Relaxed structures: amorphous SiO2/HfO2 with an oxide layer of 75% Nd and 25% Ga

Each slab has the added oxide between SiO2 below and HfO2 above. Learned potentials melted, quenched and relaxed it. DFT then relaxed only its middle, for up to 12 steps.

A slab (Ga2Hf24Nd6O108Si24), relaxed in r2SCAN:
164
Lattice="10.5 0 0 0 10.5 0 0 0 29" pbc="T T F"
O 0.8 4.905 5.166
O 2.121 7.28 5.15
O 0.813 2.128 5.512
O 10.127 7.461 5.521
O 3.674 9.359 5.456
O 4.831 1.484 5.56
O 3.021 3.514 5.627
Si 0.868 6.426 5.734
O 6.137 9.443 5.791
Si 1.425 3.586 5.915
O 0.05 10.174 5.925
Si 4.831 10.38 6.034
Si 3.241 7.932 6.122
Si 4.372 2.923 6.316
O 5.405 4.219 6.3
O 4.287 6.705 6.307
O 6.742 6.724 6.543
Si 9.913 8.779 6.475
Si 0.687 0.964 6.662
O 8.355 8.876 6.705
Si 6.857 8.357 6.787
Si 5.452 5.758 6.913
O 2.126 0.716 7.404
O 1.055 6.288 7.353
O 1.073 3.748 7.49
O 2.691 8.242 7.64
O 4.603 10.493 7.626
O 10.264 1.556 7.885
O 4.023 2.496 7.859
O 0.096 8.623 7.937
Si 1.317 7.613 8.243
Si 3.498 0.993 8.257
O 6.269 8.581 8.273
O 5.309 5.519 8.52
Si 0.381 2.865 8.645
O 9.607 3.547 9.404
O 6.797 0.275 9.794
O 3.288 0.849 9.845
O 1.501 2.679 9.772
O 1.461 7.36 9.82
Si 6.444 9.196 9.782
Si 4.881 5.005 9.967
O 5.215 3.403 10.295
O 3.458 5.462 10.44
O 7.829 8.481 10.386
O 9.978 5.817 10.733
O 5.226 8.771 10.747
Si 2.288 1.731 10.799
Si 9.511 4.289 10.856
O 5.915 5.846 11.04
Si 0.515 7.001 11.1
O 7.866 4.135 11.152
Nd 7.703 1.586 11.271
O 10.174 8.31 11.439
O 1.266 0.833 11.625
Nd 3.841 7.311 11.744
Si 8.697 8.903 11.654
Si 4.803 2.801 11.783
O 3.198 2.603 11.86
O 10.184 3.44 12.007
Si 6.722 4.876 12.061
O 8.861 10.429 12.095
O 5.507 1.411 12.197
O 1.512 6.718 12.315
O 5.551 3.943 12.726
O 3.109 9.324 12.772
O 7.985 8.259 12.986
O 7.567 5.635 13.207
Hf 1.442 10.245 13.252
O 7.857 2.437 13.758
Si 7.321 7.098 13.857
O 5.682 7.315 13.85
Nd 4.828 10.385 13.892
O 0.43 8.713 14.051
Nd 9.981 3.32 14.237
O 3.213 6.826 14.235
Ga 1.364 7.068 14.211
O 0.166 0.867 14.631
O 0.157 5.695 14.582
O 7.086 0.102 14.727
O 2.751 0.557 14.664
Si 7.028 1.731 14.956
Si 4.568 6.966 15.102
O 5.455 2.078 15.218
O 8.062 7.248 15.272
Nd 9.14 9.662 15.302
O 4.632 8.46 15.824
O 4.972 5.682 15.941
O 1.036 2.995 15.995
O 8.777 4.442 16.033
Hf 1.587 1.079 16.165
Hf 9.733 6.355 16.192
O 1.043 7.526 16.291
O 7.854 2.006 16.372
Nd 4.701 3.594 16.931
Si 8.339 3.356 17.178
O 0.158 0.046 17.346
O 9.309 8.209 17.295
O 2.81 2.155 17.501
O 2.884 10.098 17.554
O 6.955 4.059 17.82
O 2.779 4.816 17.755
O 10.371 5.337 17.805
Hf 4.823 8.754 17.818
O 6.616 9.896 17.813
O 9.678 2.801 17.969
Hf 1.155 3.563 17.975
Hf 1.372 8.626 17.961
O 6.135 7.308 18.274
O 3.271 7.604 18.299
Ga 7.846 8.47 18.421
O 4.919 1.795 18.926
Hf 3.06 0.884 19.183
Hf 9.981 0.873 19.253
O 1.225 1.925 19.319
Hf 6.73 5.539 19.27
Hf 2.901 5.932 19.35
O 1.117 7.166 19.327
Hf 6.503 0.665 19.422
O 8.141 1.636 19.426
O 8.256 6.938 19.397
Hf 9.99 6.045 19.634
O 4.784 5.023 19.653
O 8.405 9.685 19.736
O 4.671 9.816 19.682
O 1.242 9.878 19.698
O 1.261 4.635 19.817
O 8.412 4.566 19.845
O 3.034 2.737 21.348
O 6.532 2.739 21.35
O 10.033 2.733 21.352
O 3.034 7.985 21.364
O 6.532 7.986 21.364
O 10.033 7.982 21.362
O 3.033 5.263 21.548
O 10.036 5.261 21.549
O 3.034 0.011 21.551
O 6.537 0.011 21.553
O 10.034 0.006 21.556
O 6.539 5.263 21.553
Hf 1.284 4.149 21.834
Hf 8.287 4.149 21.837
Hf 4.785 4.151 21.834
Hf 1.286 9.397 21.847
Hf 4.784 9.398 21.847
Hf 8.283 9.396 21.849
Hf 3.035 1.487 22.933
Hf 6.535 1.487 22.934
Hf 10.035 1.482 22.936
Hf 3.035 6.73 22.943
Hf 6.536 6.732 22.945
Hf 10.036 6.729 22.943
O 1.287 2.777 23.304
O 4.781 2.779 23.304
O 8.281 2.776 23.306
O 1.285 8.024 23.319
O 4.783 8.024 23.319
O 8.28 8.023 23.32
O 1.285 0.339 23.365
O 4.785 0.34 23.364
O 8.285 0.338 23.369
O 1.284 5.583 23.364
O 4.785 5.584 23.363
O 8.29 5.583 23.367

A slab (Ga2Hf24Nd6O108Si24), relaxed in r2SCAN:
164
Lattice="10.5 0 0 0 10.5 0 0 0 29" pbc="T T F"
O 8.537 1.519 5.137
O 7.318 6.586 5.239
O 7.627 9.33 5.173
O 8.149 4.062 5.412
O 9.685 7.836 5.369
O 0.241 3.421 5.48
O 1.026 5.926 5.643
Si 9.214 2.897 5.796
O 5.529 4.662 5.784
Si 8.112 7.9 5.803
Si 7.677 0.293 5.868
O 2.837 4.144 6.031
Si 7.079 5.138 5.973
Si 0.442 7.311 6.222
O 6.146 0.677 6.301
Si 1.261 4.443 6.281
O 1.574 8.473 6.488
Si 4.309 4.074 6.71
O 4.557 2.524 7.022
O 8.451 0.153 7.286
O 9.367 2.627 7.394
O 7.882 7.853 7.424
Si 5.653 1.527 7.62
O 7.405 5.312 7.565
O 10.353 6.924 7.673
O 3.285 7.091 7.785
O 0.984 4.418 7.901
Si 2.449 8.462 7.871
O 4.376 4.827 8.144
Si 8.473 1.536 8.154
O 7.002 2.208 8.224
O 3.362 9.729 8.219
Si 7.291 6.694 8.414
O 5.745 7.101 8.562
Si 4.351 6.326 8.72
O 5.125 0.803 8.94
O 1.389 8.51 9.122
Si 0.364 7.273 9.196
Si 0.86 4.491 9.476
O 9.013 1.285 9.642
Si 3.914 10.458 9.572
O 1.199 6.04 9.794
O 7.746 6.343 9.881
O 9.856 4.261 10.047
O 2.697 0.736 10.213
O 4.008 6.25 10.304
O 9.801 7.691 10.321
O 1.81 3.576 10.415
O 4.621 9.49 10.705
Si 8.57 6.963 11.091
Si 8.94 1.518 11.245
Si 9.395 4.223 11.613
O 8.338 2.995 11.682
O 7.999 0.304 11.818
O 10.397 1.447 11.86
Si 3.568 6.367 11.854
O 7.807 8.129 11.867
Nd 1.501 10.473 11.894
Si 1.769 3.868 12.021
O 8.865 5.696 12.051
O 2.333 5.376 12.206
O 3.216 7.934 12.195
Si 4.339 9.186 12.302
Si 8.462 9.436 12.541
O 0.207 4.011 12.589
O 10.084 9.205 12.731
O 4.718 5.84 12.882
O 3.549 10.468 12.93
O 2.402 2.742 12.97
O 5.558 8.838 13.246
Nd 4.662 1.986 13.838
O 8.15 9.518 14.143
O 6.781 2.804 14.493
Si 4.405 5.57 14.476
Ga 9.946 9.429 14.669
O 0.7 0.246 14.888
O 4.192 4.037 14.875
O 2.997 6.339 14.869
Nd 1.101 2.921 15.058
O 5.645 6.332 15.273
O 5.358 0.529 15.406
Nd 6.281 9.056 15.358
O 9.326 2.249 15.548
O 3.005 1.57 15.659
Si 7.795 2.852 15.681
O 0.081 8.04 15.681
O 8.09 4.424 16.234
Hf 1.653 6.841 16.16
O 0.688 4.941 16.307
Hf 1.966 0.1 16.435
O 2.841 8.683 16.508
Ga 6.607 5.572 16.614
O 8.618 9.886 16.641
O 8.147 6.835 17.027
O 7.385 2.025 17.07
O 0.938 1.827 17.242
Nd 4.833 1.662 17.307
Hf 9.435 1.21 17.418
O 5.716 4.079 17.554
Hf 9.538 5.137 17.623
Hf 9.345 8.395 17.735
O 5.642 9.772 17.781
O 0.349 9.953 17.84
O 2.855 6.479 17.857
O 0.241 6.854 17.941
O 5.437 6.782 17.959
Hf 4.067 8.5 18.202
O 3.045 0.034 18.319
O 3.088 3.177 18.251
O 9.658 3.207 18.317
Hf 4.096 4.93 18.524
O 8.079 5.337 19.123
O 8.354 0.847 19.156
Hf 1.282 3.206 19.244
O 7.969 8.445 19.233
Nd 7.337 3.134 19.314
Hf 6.771 6.779 19.516
Hf 6.747 10.182 19.472
Hf 1.518 6.628 19.57
Hf 1.464 10.029 19.562
O 2.731 8.351 19.674
O 5.649 1.389 19.762
O 0.201 4.963 19.767
O 2.661 4.97 19.933
O 0.682 1.42 19.961
O 5.485 5.07 20
O 0.207 8.428 19.986
O 5.44 8.463 19.988
O 1.422 3.186 21.62
O 6.669 3.19 21.6
O 1.42 6.69 21.623
O 6.667 6.695 21.602
O 1.421 10.193 21.622
O 6.667 10.201 21.598
O 4.14 3.193 21.804
O 9.394 3.187 21.808
O 4.138 6.694 21.8
O 9.395 6.691 21.81
O 4.138 10.194 21.802
O 9.394 10.19 21.806
Hf 0.012 1.439 22.102
Hf 5.257 1.444 22.082
Hf 0.009 4.939 22.105
Hf 5.256 4.944 22.083
Hf 0.01 8.442 22.105
Hf 5.255 8.445 22.081
Hf 2.676 3.19 23.202
Hf 7.917 3.189 23.188
Hf 2.676 6.691 23.203
Hf 7.917 6.692 23.189
Hf 2.676 10.192 23.203
Hf 7.918 10.193 23.187
O 1.381 1.443 23.579
O 3.825 1.44 23.62
O 6.625 1.448 23.559
O 9.067 1.438 23.621
O 1.379 4.941 23.579
O 3.824 4.943 23.617
O 6.624 4.946 23.556
O 9.063 4.939 23.62
O 1.38 8.443 23.58
O 3.825 8.441 23.619
O 9.065 8.442 23.622
O 6.625 8.451 23.552

A slab (Ga2Hf24Nd6O108Si24), relaxed in r2SCAN:
164
Lattice="10.5 0 0 0 10.5 0 0 0 29" pbc="T T F"
O 0.289 7.352 5.22
O 8.168 8.371 5.219
O 7.539 0.433 5.379
O 8.546 5.795 5.428
O 2.95 8.216 5.425
O 5.524 9.154 5.35
O 7.878 3.098 5.754
Si 9.219 7.242 5.753
Si 7.068 9.426 5.821
O 3.415 0.221 6.081
O 9.895 1.526 6.147
O 10.325 4.081 6.125
Si 1.636 7.568 6.147
Si 4.06 9.236 6.08
Si 8.732 4.411 6.247
Si 8.265 1.59 6.256
O 1.94 2.366 6.274
Si 0.412 2.685 6.69
O 2.099 6.208 6.92
Si 2.875 1.327 7.125
O 1.203 8.597 7.337
O 9.375 7.399 7.371
O 7.112 9.356 7.452
O 4.313 8.902 7.631
O 7.849 1.303 7.835
O 4.19 2.051 7.771
O 8.316 4.594 7.791
Si 10.303 8.498 8.134
O 9.588 9.929 8.084
O 1.874 0.763 8.315
O 0.317 2.795 8.319
O 5.764 4.244 8.32
O 3.12 4.274 8.345
Si 2.657 5.803 8.394
Si 8.041 10.284 8.42
O 6.468 6.741 8.453
Si 5.108 7.768 8.638
Si 4.426 3.384 8.673
Si 7.02 5.166 8.663
O 3.954 6.67 8.85
Si 1.023 1.732 9.312
O 1.536 5.984 9.541
O 10.466 8.02 9.673
O 5.407 8.688 9.951
O 7.604 10.128 9.954
O 10.402 0.995 10.227
O 4.656 3.074 10.199
O 7.417 4.754 10.201
O 2.06 2.464 10.298
Si 0.662 6.85 10.593
Si 6.266 9.76 10.8
O 5.46 0.675 11.082
O 10.053 5.905 11.323
Si 5.057 2.201 11.441
O 8.922 2.787 11.409
Si 7.716 3.851 11.499
Si 9.929 1.521 11.698
O 1.54 7.557 11.757
Si 2.201 2.749 11.901
O 6.344 3.055 12.076
O 3.687 2.027 12.298
O 2.089 4.247 12.323
O 6.537 9.29 12.306
O 0.856 1.899 12.457
O 9.258 0.431 12.641
O 8.455 7.538 12.558
O 8.004 4.906 12.72
Si 9.197 6.135 12.71
O 2.617 9.592 13.127
Si 1.671 8.286 13.212
Hf 8.329 9.316 13.453
O 0.215 8.855 13.765
Nd 4.713 10.244 13.762
O 10.05 5.927 14.052
O 2.186 7.262 14.402
Nd 6.149 4.358 14.467
Nd 1.505 4.506 14.519
O 3.999 5.052 14.526
O 6.977 0.016 14.618
O 2.392 2.472 14.643
Nd 1.034 0.621 14.664
O 5.229 2.161 14.712
O 10.215 2.466 15.074
O 8.444 8.403 15.184
O 6.192 6.368 15.505
O 4.801 8.527 15.482
O 3.369 0.296 15.633
O 7.67 2.855 15.748
Ga 6.596 1.359 15.794
Ga 3.723 2.163 15.849
Hf 3.911 6.588 15.768
Nd 0.083 7.558 15.825
Si 9.245 2.814 16.303
O 0.083 9.867 16.435
Hf 7.015 7.852 16.477
O 2.088 5.609 16.596
O 9.629 4.208 16.995
Hf 4.102 9.691 17.123
O 5.374 1.497 17.22
O 4.63 5.336 17.276
O 8.791 7.017 17.273
O 3.009 7.952 17.299
O 2.982 2.795 17.411
O 6.219 9.638 17.374
O 9.288 1.672 17.526
O 2.381 10.403 18.172
Hf 2.782 4.743 18.306
O 6.226 7.372 18.343
Hf 10.024 10.345 18.251
O 6.969 3.783 18.724
Hf 5.784 5.425 18.949
O 0.523 8.554 18.877
O 8.458 9.174 18.928
Hf 2.289 1.739 19.086
Hf 5.733 2.249 19.1
O 1.335 3.573 19.084
Nd 9.511 3.814 19.214
Hf 9.325 7.279 19.165
Hf 2.548 8.237 19.244
O 4.339 9.168 19.263
Hf 6.354 9.246 19.345
O 4.42 3.893 19.392
O 7.043 0.757 19.649
O 0.3 5.998 19.635
O 3.636 6.362 19.556
O 0.467 0.96 19.669
O 4.082 1.203 19.757
O 7.76 6.022 19.75
O 2.268 2.297 21.314
O 5.764 2.293 21.313
O 9.267 2.291 21.313
O 2.26 7.545 21.309
O 5.767 7.542 21.311
O 9.269 7.542 21.311
O 2.265 5.018 21.504
O 5.767 5.017 21.504
O 9.267 5.014 21.5
O 2.267 10.27 21.505
O 5.766 10.267 21.503
O 9.267 10.266 21.502
Hf 0.517 0.886 21.796
Hf 4.017 0.887 21.797
Hf 7.517 0.884 21.795
Hf 0.515 6.136 21.793
Hf 4.016 6.134 21.792
Hf 7.518 6.133 21.793
Hf 5.766 3.549 22.896
Hf 9.267 3.55 22.895
Hf 2.266 3.551 22.897
Hf 2.265 8.799 22.893
Hf 5.766 8.799 22.892
Hf 9.267 8.798 22.894
O 0.517 2.259 23.268
O 4.017 2.26 23.269
O 7.516 2.258 23.265
O 0.514 4.7 23.322
O 4.016 4.701 23.322
O 7.518 4.7 23.323
O 0.516 7.508 23.267
O 4.012 7.509 23.26
O 7.518 7.508 23.263
O 0.515 9.95 23.323
O 4.017 9.949 23.322
O 7.516 9.949 23.322

A slab (Ga2Hf24Nd6O108Si24), relaxed in r2SCAN:
164
Lattice="10.5 0 0 0 10.5 0 0 0 29" pbc="T T F"
O 8.62 4.161 5.093
O 5.714 4.137 5.285
O 0.747 5.16 5.25
O 2.702 7.331 5.378
O 5.277 7.773 5.564
O 3.892 2.138 5.712
O 7.341 6.293 5.702
Si 7.195 4.681 5.763
Si 10.064 4.243 5.912
O 3.81 9.864 5.89
O 3.202 4.806 6.001
Si 2.022 5.938 5.967
Si 4.367 3.67 6.135
Si 3.845 8.242 6.132
O 0.061 2.708 6.261
Si 6.628 7.547 6.418
O 7.486 8.92 6.35
O 9.301 0.423 6.531
Si 3.911 0.792 6.67
Si 8.727 9.537 7.182
O 7.202 4.192 7.301
O 1.394 6.51 7.35
O 9.757 8.275 7.264
Si 9.943 1.676 7.385
O 9.688 4.899 7.363
O 2.667 0.768 7.681
O 5.21 1.019 7.666
O 4.679 3.568 7.724
O 3.847 7.892 7.736
O 6.277 7.185 7.985
Si 0.535 7.675 8.07
Si 8.517 4.153 8.22
O 8.979 2.593 8.337
O 1.433 8.998 8.314
O 0.371 0.977 8.517
O 8.257 10.079 8.632
Si 1.675 0.043 8.718
Si 5.148 2.332 8.653
Si 4.896 7.31 8.843
O 6.526 2.532 9.451
O 0.314 6.953 9.53
O 5.604 8.717 9.623
O 8.257 4.724 9.713
O 4.003 2.085 9.821
O 4.338 6.25 9.838
Si 7.151 9.389 9.815
O 2.268 0.123 10.204
O 8.051 8.348 10.606
O 6.96 0.261 10.732
Si 7.156 1.844 10.788
O 0.068 4.542 10.76
Si 0.66 6.076 10.843
Si 2.986 1.415 10.919
Si 9.052 4.008 10.94
O 8.699 2.41 10.95
O 2.247 5.761 11.239
Si 3.872 5.785 11.308
O 4.601 4.351 11.445
O 1.857 2.322 11.599
O 6.346 2.461 12.075
O 0.172 6.87 12.148
O 3.869 0.82 12.177
O 8.67 4.41 12.441
Si 5.361 3.592 12.639
O 4.234 6.628 12.63
Nd 8.873 8.346 12.643
O 9.276 0.49 13.347
Nd 0.517 2.1 13.411
O 6.657 8.702 13.444
O 6.231 4.623 13.559
O 7.79 6.491 13.643
Si 3.862 1.407 13.686
O 4.217 3.053 13.658
Si 7.871 4.895 13.748
Nd 1.879 6.304 13.87
Hf 5.747 7.004 14.1
O 5.157 0.889 14.474
O 2.459 1.432 14.464
O 0.95 3.963 14.727
Ga 6.003 9.838 14.693
Si 9.07 0.098 14.913
O 9.408 9.006 14.876
O 8.407 4.064 15.018
O 10.404 6.297 14.993
O 1.742 8.294 14.986
O 4.685 8.536 15.086
O 7.503 0.226 15.45
O 3.567 5.883 15.452
O 10.078 1.047 15.783
O 6.312 6.433 15.87
Nd 2.888 3.453 16.031
Hf 10.047 4.72 16.2
Hf 10.486 7.92 16.213
Hf 3.118 8.533 16.483
Nd 6.672 2.129 16.616
Ga 4.848 6.06 16.838
O 4.421 1.891 16.855
O 9.387 6.413 17.184
O 1.609 7.426 17.334
O 2.067 10.045 17.279
O 4.909 4.357 17.435
O 1.192 4.46 17.434
O 9.637 9.324 17.476
O 4.857 9.839 17.521
O 1.712 1.966 17.712
O 8.669 4.067 17.824
Hf 0.004 0.727 17.895
O 8.515 1.276 18.021
O 4.216 7.364 18.027
Hf 3.437 0.771 18.175
O 6.39 2.349 18.914
O 7.218 7.533 18.918
Hf 8.581 5.978 18.975
Hf 1.504 3.472 19.229
Hf 5.325 8.81 19.165
Hf 8.396 2.817 19.346
Hf 4.987 3.714 19.326
Hf 8.685 9.072 19.272
O 10.375 2.284 19.396
O 3.434 2.427 19.444
Nd 1.618 7.089 19.507
O 9.849 7.443 19.557
O 6.988 4.74 19.794
O 3.154 4.98 19.778
O 10.454 4.96 19.811
O 3.628 9.9 19.765
O 6.874 9.979 19.781
O 10.303 10.205 19.767
O 1.608 3.515 21.428
O 5.107 3.52 21.426
O 8.615 3.515 21.428
O 1.612 8.764 21.436
O 5.111 8.769 21.433
O 8.62 8.764 21.437
O 1.607 0.792 21.631
O 5.109 0.794 21.625
O 8.612 0.79 21.63
O 1.61 6.043 21.629
O 5.111 6.047 21.621
O 8.612 6.043 21.625
Hf 3.361 4.932 21.91
Hf 6.86 4.933 21.909
Hf 10.361 4.93 21.914
Hf 3.358 10.181 21.918
Hf 6.859 10.181 21.918
Hf 10.361 10.178 21.922
Hf 1.608 2.269 23.016
Hf 5.108 2.27 23.01
Hf 8.61 2.267 23.014
Hf 1.611 7.515 23.02
Hf 5.113 7.516 23.016
Hf 8.614 7.514 23.019
O 3.359 1.124 23.44
O 6.857 1.123 23.438
O 10.358 1.122 23.444
O 3.358 3.565 23.384
O 6.857 3.564 23.38
O 10.359 3.563 23.39
O 3.364 6.37 23.438
O 6.861 6.37 23.437
O 10.36 6.368 23.442
O 3.36 8.812 23.392
O 6.862 8.812 23.39
O 10.364 8.81 23.399

A slab (Ga2Hf24Nd6O108Si24), relaxed in r2SCAN:
164
Lattice="10.5 0 0 0 10.5 0 0 0 29" pbc="T T F"
O 6.755 5.609 5.198
O 3.919 6.022 5.188
O 9.316 6.219 5.205
O 10.026 8.776 5.205
O 8.464 3.611 5.372
O 1.366 6.71 5.371
O 8.96 0.891 5.587
Si 8.218 5.173 5.771
Si 10.4 7.28 5.772
O 2.693 2.35 5.885
O 5.055 3.831 5.939
Si 5.292 5.45 5.872
O 0.951 0.298 6.052
Si 9.948 10.167 6.055
Si 2.692 6.386 6.223
Si 8.991 2.382 6.292
O 4.995 1.237 6.58
Si 4.161 2.634 6.557
O 0.071 2.704 6.564
Si 1.38 1.749 6.651
O 3.12 7.67 7.117
O 5.401 6.365 7.239
O 5.299 9.043 7.191
O 2.547 5.173 7.316
O 8.339 5.241 7.391
O 10.437 7.407 7.403
O 8.08 2.36 7.645
O 9.418 9.768 7.553
Si 5.199 0.071 7.706
Si 4.609 7.704 7.774
O 3.86 3.095 8.079
O 1.715 1.569 8.214
O 6.625 0.3 8.413
Si 9.597 8.398 8.403
Si 3.162 4.442 8.643
O 3.906 0.121 8.684
O 8.208 7.57 8.672
Si 8.342 5.941 8.831
Si 7.297 1.711 8.925
O 6.211 2.892 9.154
Si 2.737 1.02 9.354
O 4.5 5.035 9.351
O 4.494 7.803 9.376
O 2.005 4.584 9.74
O 7.068 5.343 9.702
O 9.634 5.595 9.75
O 10.393 8.52 9.778
Si 5.861 4.288 9.883
O 1.751 0.064 10.219
O 8.017 1.414 10.349
O 3.384 2.088 10.423
Si 4.322 7.756 10.992
Si 2.325 5.255 11.183
Si 9.876 8.567 11.316
O 5.358 3.778 11.363
Si 9.785 5.642 11.384
O 3.297 6.503 11.353
O 8.746 9.662 11.405
O 3.408 9.027 11.533
Si 2.04 9.854 11.628
Si 4.015 2.93 11.682
Si 8.243 0.669 11.821
O 0.92 5.769 11.773
O 5.661 7.721 11.801
O 9.321 7.147 11.858
O 2.804 3.995 12.101
O 0.813 8.849 12.098
O 9.295 4.393 12.178
O 2.059 0.505 12.75
O 9.416 1.355 12.692
O 7.008 0.455 12.85
O 4.216 1.991 12.945
Nd 0.408 3.046 13.211
Si 3.052 1.23 13.835
Nd 6.241 8.67 13.798
Nd 1.625 7.209 13.973
O 8.416 9.105 14.526
O 3.633 7.864 14.585
O 3.913 0.162 14.665
O 2.143 2.232 14.651
O 0.885 5.13 14.692
Nd 8.231 0.96 14.913
O 9.57 2.916 15.013
O 6.098 6.897 15.375
O 0.588 8.514 15.45
O 8.922 6.243 15.715
Ga 9.307 8.063 15.703
O 6.494 2.269 15.905
Hf 9.946 4.584 15.944
O 6.271 10.019 15.918
Hf 5.019 1.012 16.125
Ga 4.548 7.465 16.092
Nd 7.123 6.089 17.348
O 3.314 1.118 17.413
O 3.227 7.362 17.396
O 8.502 8.277 17.422
Nd 1.704 9.513 17.438
O 8.483 4.081 17.469
O 8.309 0.826 17.552
O 0.573 1.042 17.692
O 0.55 4.352 17.67
O 5.676 8.065 17.707
O 5.796 4.196 17.76
O 3.047 4.299 17.824
O 0.579 7.521 17.9
O 5.786 0.86 18.026
Hf 7.087 2.623 18.038
Hf 7.061 9.652 18.044
Hf 1.925 2.575 18.128
Hf 1.9 5.98 18.263
Hf 9.711 0.828 19.226
O 8.644 6.121 19.221
O 3.313 9.51 19.176
Hf 4.54 4.338 19.314
Hf 9.636 4.343 19.315
Hf 4.479 7.785 19.336
Hf 9.666 7.894 19.284
Hf 4.322 0.745 19.398
O 8.546 2.571 19.513
O 8.479 9.626 19.527
O 3.255 2.48 19.614
O 0.505 9.607 19.625
O 0.597 2.636 19.717
O 3.268 6.116 19.675
O 5.774 6.093 19.691
O 5.832 2.631 19.772
O 0.607 5.884 19.825
O 5.812 9.539 19.784
O 4.669 0.816 21.417
O 9.919 0.822 21.415
O 4.673 4.317 21.418
O 9.922 4.323 21.416
O 4.675 7.822 21.42
O 9.926 7.815 21.418
O 1.944 0.816 21.611
O 7.194 0.818 21.614
O 1.948 4.317 21.613
O 7.198 4.318 21.612
O 1.953 7.816 21.611
O 7.2 7.815 21.613
Hf 0.83 2.567 21.898
Hf 6.08 2.568 21.901
Hf 0.832 6.068 21.902
Hf 6.084 6.067 21.902
Hf 0.833 9.565 21.898
Hf 6.081 9.566 21.902
Hf 3.415 0.815 23
Hf 8.665 0.817 22.999
Hf 3.415 4.314 23.001
Hf 8.667 4.317 23.001
Hf 3.419 7.816 23.003
Hf 8.669 7.816 23.002
O 2.266 2.564 23.427
O 4.707 2.566 23.37
O 7.517 2.569 23.428
O 9.957 2.57 23.367
O 2.269 6.067 23.431
O 4.71 6.064 23.371
O 7.52 6.066 23.43
O 9.961 6.067 23.373
O 2.268 9.565 23.427
O 4.71 9.568 23.375
O 7.519 9.565 23.428
O 9.959 9.569 23.366

A slab (Ga2Hf24Nd6O108Si24), relaxed in r2SCAN:
164
Lattice="10.5 0 0 0 10.5 0 0 0 29" pbc="T T F"
O 10.09 9.16 5.198
O 9.346 1.275 5.282
O 10.116 6.56 5.267
O 9.196 4.045 5.413
O 2.081 8.043 5.507
Si 0.441 7.893 5.779
O 7.469 5.895 5.948
Si 9.2 10.285 5.973
Si 9.087 5.543 6.058
O 4.703 9.292 6.097
O 7.614 9.796 6.07
Si 9.341 2.633 6.202
O 5.853 1.203 6.264
O 4.55 5.86 6.254
Si 3.198 8.731 6.579
Si 6.062 10.117 6.609
O 5.995 3.833 6.725
Si 6.083 5.442 6.721
O 0.166 2.857 7.104
Si 6.465 2.39 7.207
O 8.076 2.392 7.182
O 2.293 9.936 7.173
O 0.282 7.858 7.42
O 10.027 10.475 7.379
O 1.754 5.787 7.522
Si 3.392 6.002 7.455
O 9.614 5.577 7.635
O 3.493 7.612 7.732
Si 1.002 10.329 8.073
O 6.267 6.156 8.164
Si 0.398 6.431 8.231
O 6.15 9.936 8.225
O 3.85 4.76 8.425
Si 0.568 2.601 8.646
O 1.461 1.271 8.654
O 6.029 2.026 8.725
O 1.441 3.824 9.192
O 1.145 9.325 9.309
Si 6.347 0.577 9.445
O 9.715 2.57 9.497
Si 2.943 4.133 9.681
Si 6.269 6.308 9.778
O 0.612 6.716 9.766
O 7.881 0.727 9.973
O 6.482 4.787 10.311
O 4.835 6.862 10.292
Si 1.177 8.137 10.345
O 3.368 2.759 10.475
O 7.376 7.276 10.52
Si 8.832 1.865 10.63
O 5.493 0.316 10.823
O 2.839 5.261 10.808
O 2.578 7.87 11.12
Si 3.618 6.581 11.315
O 2.166 0.385 11.374
O 0.056 8.57 11.357
O 8.103 3.016 11.498
O 9.871 1.085 11.59
Si 2.9 1.848 11.733
Si 7.103 4.314 11.73
Si 0.798 0.788 12.238
Si 7.603 7.129 12.176
O 8.083 5.553 12.271
Si 5.41 0.543 12.471
O 4.193 1.677 12.693
O 1.545 2.233 12.651
O 6.054 3.872 12.829
O 3.839 6.473 12.877
O 8.742 8.17 12.909
Si 10.312 8.563 12.927
O 6.389 7.605 13.058
O 6.762 0.942 13.26
O 0.412 10.086 13.284
O 4.806 9.844 13.395
O 0.689 7.534 13.754
Nd 2.893 8.472 13.847
Nd 7.515 3.08 14.538
Nd 7.139 9.254 14.493
Nd 4.475 5.189 14.889
O 6.829 5.223 14.884
O 2.244 10.499 15.18
O 2.899 6.906 15.363
Nd 4.274 1.081 15.47
Nd 0.812 5.84 15.523
O 9.466 3.902 15.639
O 5.583 3.049 15.695
O 2.539 4.022 15.706
O 9.576 10 15.752
Ga 0.665 0.424 15.981
Ga 7.66 6.227 16.042
O 9.229 7.15 16.096
O 5.936 10.29 16.092
O 6.52 7.686 16.172
O 0.648 1.997 17.122
O 7.73 2.249 17.353
Hf 9.604 8.706 17.445
O 4.376 4.819 17.501
O 7.674 4.915 17.504
O 0.933 7.378 17.453
O 4.138 2.233 17.563
Hf 9.461 3.412 17.578
O 0.7 4.692 17.636
Hf 5.779 8.899 17.631
O 0.859 9.912 17.629
O 3.922 10.09 17.579
Hf 2.525 3.544 17.672
O 4.167 7.576 17.703
Hf 5.956 3.347 17.757
O 7.794 9.569 17.824
Hf 2.494 8.588 18.084
Hf 7.762 0.726 19.035
O 6.192 7.202 19.022
O 9.363 7.184 18.952
Hf 0.667 0.831 19.141
Hf 4.137 0.867 19.149
O 9.474 1.936 19.146
Hf 0.685 6.074 19.12
Hf 4.323 6.091 19.088
O 5.999 1.901 19.199
O 2.336 1.983 19.221
Hf 7.746 6.005 19.22
O 2.554 4.694 19.434
O 5.985 4.64 19.55
O 9.471 4.651 19.528
O 2.444 7.183 19.511
O 5.858 9.938 19.503
O 9.57 9.925 19.543
O 2.466 9.928 19.64
O 0.724 0.556 21.219
O 4.236 0.551 21.224
O 7.736 0.555 21.221
O 0.719 5.804 21.216
O 4.235 5.801 21.218
O 7.723 5.806 21.219
O 0.725 3.28 21.41
O 4.228 3.274 21.408
O 7.725 3.279 21.412
O 0.73 8.53 21.406
O 4.232 8.527 21.411
O 7.731 8.529 21.416
Hf 2.476 4.394 21.698
Hf 5.976 4.397 21.702
Hf 9.474 4.398 21.7
Hf 2.481 9.646 21.703
Hf 5.983 9.646 21.706
Hf 9.48 9.65 21.703
Hf 0.725 1.813 22.802
Hf 4.229 1.813 22.803
Hf 7.728 1.813 22.803
Hf 0.727 7.064 22.797
Hf 4.23 7.06 22.8
Hf 7.729 7.06 22.804
O 2.478 0.521 23.17
O 5.984 0.522 23.174
O 9.481 0.522 23.177
O 2.477 2.962 23.228
O 5.974 2.964 23.232
O 9.475 2.965 23.23
O 2.477 5.771 23.162
O 5.978 5.771 23.176
O 9.474 5.772 23.172
O 2.478 8.211 23.228
O 5.978 8.212 23.233
O 9.483 8.213 23.23
